Crystal record: LiGa3As2Se2 (P-4m2)

This crystal was modelled from CuGa3As2Se2 (P-4m2; itself a constructed crystal) by replacing Cu by Li.

We optimised the atoms and lattice with plane-wave r2SCAN in our DFT code, keeping the symmetry. For comparison we relaxed it with the hybrid HSE06 (our DFT code), PBEsol (our DFT code) and the machine-learned potential MACE-MPA-0.

Computing times, on virtual CPUs of a shared AMD EPYC server
Method | k-points | One run
r2SCAN (our DFT code) | 6×6×2 | 39 s on 1 CPU
r2SCAN (GPAW) | 6×6×2 | not given
PBEsol (our DFT code) | 6×6×2 | 24 s on 1 CPU
SCAN (VASP) | 6×6×2 | not given
HSE06 (our DFT code) | 5×5×2 | 45 s on 2 CPUs
MACE-MPA-0 | n/a | under 1 s on 1 CPU
One run is the wall time to compute the 8-atom cell from scratch, at fixed geometry with those k-points, plus any analysis of its bands, orbitals and charges, which differs between methods. Semilocal runs correct the energies, forces and stresses of HSE06 (our DFT code) for a coarse k-mesh, and a single run's time leaves them out.

The HSE06 k-mesh is coarse, which can put its gap about 0.1 eV off.

Property | r2SCAN | HSE06 | PBEsol | MACE-MPA-0
Band gap (eV) | 1.23 | 1.62 | 0.71 | n/a
Formation energy (eV/atom) | −0.744 | −0.743 | −0.586 | −0.625
Volume per atom (Å³) | 22.99 | 23.13 | 22.79 | 23.81
Bulk modulus (GPa) | 52 | n/a | 50 | 44
Harmonic-mean electron mass (m_e) | 0.114 | 0.119 | 0.080 | n/a
Harmonic-mean hole mass (m_e) | 0.29 | 0.29 | 0.21 | n/a
Shear modulus (GPa) | 29 | n/a | 26 | 23
Debye temperature from elasticity (K) | 290 | n/a | 272 | 259
Highest TO phonon at Γ (cm⁻¹) | n/a | n/a | 374 | 350

In r2SCAN the gap is direct; the valence edge is mainly As p and Se p.

At 0 K, PBEsol finds no imaginary vibration at the zone centre.

The crystal is tetragonal, P-4m2 (No. 115), with a = 3.980 Å, c = 11.614 Å. Its sites are Li 1a (0, 0, 0); Ga 1d (0, 0, 1/2), 2f (1/2, 1/2, 0.2560); As 2g (0, 1/2, 0.3777); Se 2g (1/2, 0, 0.1334). Li has 4 Se at 2.52 Å.